Relaxed surfaces of TiCrAs (P-62m)

Miller indices refer to the conventional cell with roughly a = 6.6 Å, c = 3.6 Å. A slab's termination, or an adsorbate's site, needn't be the most stable one. Unless it was free, the lattice is the bulk crystal's, which may come from another functional.

A (11-21) slab (15 As, 15 Cr and 15 Ti atoms, net moment 29 μB), relaxed in r2SCAN with the first 15 atoms held:
45
Lattice="7.4631 0 0 -1.0052 7.3951 0 0 0 25.6658" pbc="T T F"
Ti 3.898 0.917 10.804
Ti 0.383 3.986 10.804
As 6.458 1.698 11.011
As 0.812 6.628 11.011
Cr 2.934 3.36 12.22
As 4.544 5.203 12.228
Ti 1.075 1.231 12.642
Cr 5.757 0.168 12.841
Cr -0.608 5.727 12.841
Ti 5.715 2.998 13.239
Ti 2.201 6.067 13.239
As 3.635 1.314 13.446
As 0.812 3.779 13.446
Cr 4.752 5.441 14.655
As 6.362 7.285 14.663
As 1.095 1.254 7.098
Cr 5.976 6.844 7.459
Cr 3.383 1.766 7.939
Cr 1.294 3.59 7.939
Ti 3.965 4.54 8.084
As 6.555 4.601 8.424
As 3.677 7.115 8.424
Ti 6.152 1.985 8.471
Ti 1.138 6.364 8.471
Cr 1.063 1.217 9.68
As 2.678 3.067 9.867
Ti 5.716 6.546 10.233
Cr 5.038 3.656 10.325
Cr 2.944 5.484 10.325
Ti 2.831 3.242 15.084
Cr 2.213 0.487 15.426
Cr 0.185 2.258 15.426
Ti 5.004 0.695 15.646
Ti 0.015 5.052 15.646
As 5.401 3.351 15.778
As 2.593 5.804 15.778
Cr 6.453 7.39 17.121
Ti 4.626 5.297 17.402
Cr 3.903 2.348 17.544
Cr 1.801 4.184 17.544
As 1.546 1.77 17.616
Ti 6.607 2.757 17.91
Ti 1.842 6.918 17.91
As 5.291 0.404 18.348
As -0.312 5.297 18.348

A (20-21) slab (30 As, 30 Cr and 30 Ti atoms, net moment 60.7 μB), relaxed in r2SCAN with the first 28 atoms held:
90
Lattice="9.818 0 0 -4.2914 12.2523 0 0 0 25.8719" pbc="T T F"
Ti 8.689 1.616 11.081
As 0.618 3.655 11.074
Ti 6.544 7.742 11.081
As -1.528 9.781 11.074
Cr 6.059 0.415 11.819
Cr 3.914 6.541 11.819
As 0.618 0.216 12.564
Ti 1.109 5.839 12.556
As -1.528 6.342 12.564
Ti -1.037 11.965 12.556
Cr 4.461 2.416 12.928
As 6.908 2.42 12.936
Cr -0.995 3.944 12.944
Ti 6.018 4.962 12.936
Cr 2.315 8.543 12.928
As 4.763 8.546 12.936
Cr -3.141 10.07 12.944
Ti 3.872 11.088 12.936
Ti 1.634 2.584 13.316
As 3.381 4.623 13.308
Ti -0.511 8.71 13.316
As 1.235 10.749 13.308
Cr 8.823 1.382 14.053
Cr 6.677 7.509 14.053
Ti 6.018 0.681 14.791
As 3.381 1.184 14.798
Ti 3.872 6.807 14.791
As 1.235 7.31 14.798
Cr -3.427 10.758 7.566
As 1.582 0.795 7.929
As 2.928 4.541 8.024
As 0.79 10.604 8.028
As -0.555 6.46 8.224
Ti 5.483 3.947 8.307
Ti 3.374 10.045 8.314
Cr 1.301 8.169 8.425
Cr 3.532 2.16 8.501
Cr 8.986 0.54 8.587
Ti 0.631 3.146 8.584
Cr 6.859 6.512 8.588
As 5.592 8.661 8.637
Ti -1.502 9.061 8.629
As 7.746 2.725 8.688
Ti 6.015 0.652 9.006
Ti 3.858 6.742 9.05
Cr -1.06 11.666 9.359
Cr 1.266 5.566 9.582
Ti -1.608 4.858 10.325
Ti -3.771 10.946 10.31
As 5.58 5.353 10.419
As 3.428 11.501 10.401
Cr 1.552 1.375 10.488
Cr 6.005 2.889 10.633
Cr -0.533 7.511 10.568
As 4.051 1.353 10.727
Ti 3.277 3.978 10.725
As 1.951 7.597 10.727
Cr 3.952 9.069 10.653
Ti 1.121 10.136 10.706
Cr 7.218 3.329 15.185
As -0.13 3.433 15.151
Ti -1.043 5.936 15.16
As -2.161 9.5 15.151
Ti -3.207 12.034 15.156
Cr 1.87 4.909 15.303
Cr 5.16 9.476 15.269
Cr -0.215 11.072 15.39
Ti 4.367 3.517 15.538
As 6.122 5.548 15.46
Ti 2.284 9.608 15.546
As 3.955 11.682 15.465
Cr 1.665 2.261 16.279
Cr -0.294 8.507 16.52
Ti 8.661 1.615 16.838
Ti 6.64 7.681 16.856
As 6.044 2.137 17.188
Ti 1.681 6.728 17.237
As 4.057 8.121 17.235
Ti 3.666 0.8 17.298
Cr 4.417 5.647 17.305
Cr 2.139 11.903 17.268
Cr -2.275 10.463 17.38
Cr 0.064 4.282 17.455
Ti 7.16 4.464 17.518
As 2.572 4.091 17.64
Ti 4.846 10.613 17.587
As 0.965 0.44 17.844
As -1.032 6.509 17.849
As 0.096 10.62 17.966
Cr 2.095 9.266 18.28

A (10-11) slab (24 As, 24 Cr and 24 Ti atoms, net moment 46.5 μB), relaxed in r2SCAN:
72
Lattice="6.491 0 0 0 13.441 0 0 0 27.0229" pbc="T T F"
Cr 1.742 0.428 7.393
Ti 1.302 3.173 8.022
Ti 4.54 9.886 8.024
As 3.178 12.02 8.335
Cr 5.643 12.402 8.344
As 6.383 5.331 8.352
Cr 2.358 5.688 8.403
As 6.343 1.223 8.698
As 3.324 7.842 8.676
Ti 3.764 1.094 9.106
Ti 0.601 7.779 9.134
As 3.344 3.65 9.432
As 0.114 10.35 9.387
Cr 2.516 9.99 9.742
Cr 5.745 3.323 9.786
Ti 4.601 5.872 10.227
Ti 1.332 12.6 10.192
Cr 1.598 2.039 10.405
Cr 4.882 8.781 10.436
Ti 1.32 4.962 10.79
Ti 4.553 11.692 10.762
Cr 2.454 7.513 11.034
Cr 5.689 0.819 11.088
As 3.24 0.464 11.523
As 0.011 7.182 11.533
Ti 3.788 3.046 12.005
As 3.221 9.599 12.046
Ti 0.542 9.761 11.985
As 6.486 2.901 12.062
As 3.246 5.61 12.492
As 6.482 12.325 12.478
Cr 5.687 5.119 12.638
Cr 2.437 11.832 12.63
Ti 1.375 1.025 13.271
Ti 4.639 7.745 13.275
Cr 1.592 4.049 13.529
Cr 4.837 10.745 13.494
Ti 1.393 7.049 13.748
Ti 4.621 0.328 13.752
Cr 5.682 2.963 14.393
Cr 2.441 9.676 14.385
As 3.237 2.469 14.545
As 0 9.185 14.531
Ti 3.787 5.033 15.038
As 6.466 5.195 14.977
Ti 0.543 11.748 15.018
As 3.24 11.893 14.961
As 6.485 0.889 15.5
As 3.257 7.613 15.49
Cr 2.444 0.535 15.935
Cr 5.699 7.282 15.989
Ti 4.566 9.832 16.233
Ti 1.307 3.103 16.261
Cr 1.637 6.013 16.587
Cr 4.844 12.755 16.618
Ti 4.578 2.195 16.831
Ti 1.356 8.922 16.796
Cr 2.499 11.472 17.237
Cr 5.761 4.804 17.281
As 3.36 4.444 17.636
As 0.099 11.144 17.591
Ti 0.519 0.26 17.916
Ti 3.847 7.015 17.889
As 3.098 0.13 18.325
As 0.079 6.953 18.347
Cr 5.604 9.106 18.62
Cr 2.397 2.392 18.679
As 6.424 2.774 18.688
As 3.137 9.464 18.671
Ti 1.294 4.908 18.998
Ti 4.547 11.621 19.001
Cr 4.988 0.925 19.63

A (11-22) slab (21 As, 21 Cr and 21 Ti atoms, net moment 41.4 μB), relaxed in r2SCAN with the first 24 atoms held:
63
Lattice="7.4631 0 0 0 11.2428 0 0 0 26.3041" pbc="T T F"
Cr 2.233 0 11.077
Cr 1.513 4.226 11.485
Cr 1.513 7.017 11.485
As 4.544 0 11.883
As 0.812 1.874 11.883
As 0.812 9.369 11.883
Ti 4.064 5.621 12.155
Ti 3.373 2.333 12.547
Ti 3.373 8.91 12.547
Cr 6.874 5.621 12.678
Cr 6.154 1.396 13.087
Cr 6.154 9.847 13.087
As 5.453 3.748 13.484
As 1.721 5.621 13.484
As 5.453 7.495 13.484
Ti 1.241 0 13.757
Ti 0.55 3.288 14.149
Ti 0.55 7.954 14.149
Cr 4.051 0 14.28
Cr 3.331 4.226 14.688
Cr 3.331 7.017 14.688
As 6.362 0 15.086
As 2.63 1.874 15.086
As 2.63 9.369 15.086
Ti 5.209 0 7.767
Cr 0.456 0 8.044
Cr 0.038 4.219 8.203
Cr 0.038 7.023 8.203
As 2.805 0 8.507
As 6.54 1.97 8.669
As 6.54 9.272 8.669
Ti 2.22 5.621 9.261
Cr 5.052 5.621 9.426
Ti 1.614 2.255 9.498
Ti 1.614 8.988 9.498
Cr 4.397 1.377 9.878
Cr 4.397 9.866 9.878
As 3.677 3.706 10.236
As 3.677 7.537 10.236
As 7.319 5.621 10.292
Ti 6.881 0 10.588
Ti 6.215 3.267 10.986
Ti 6.215 7.976 10.986
Ti 5.815 5.621 15.343
Ti 5.195 2.309 15.703
Ti 5.195 8.934 15.703
Cr 1.203 5.621 15.825
Cr 0.475 1.399 16.326
Cr 0.475 9.844 16.326
As 7.264 3.819 16.699
As 7.264 7.424 16.699
Ti 3.012 0 16.901
As 3.344 5.621 16.872
Ti 2.331 3.218 17.178
Ti 2.331 8.025 17.178
Cr 5.812 0 17.469
Cr 5.044 4.162 17.776
Cr 5.044 7.081 17.776
As 4.278 1.851 18.314
As 4.278 9.391 18.314
As 0.819 0 18.38
Ti 6.85 2.113 18.549
Ti 6.85 9.13 18.549
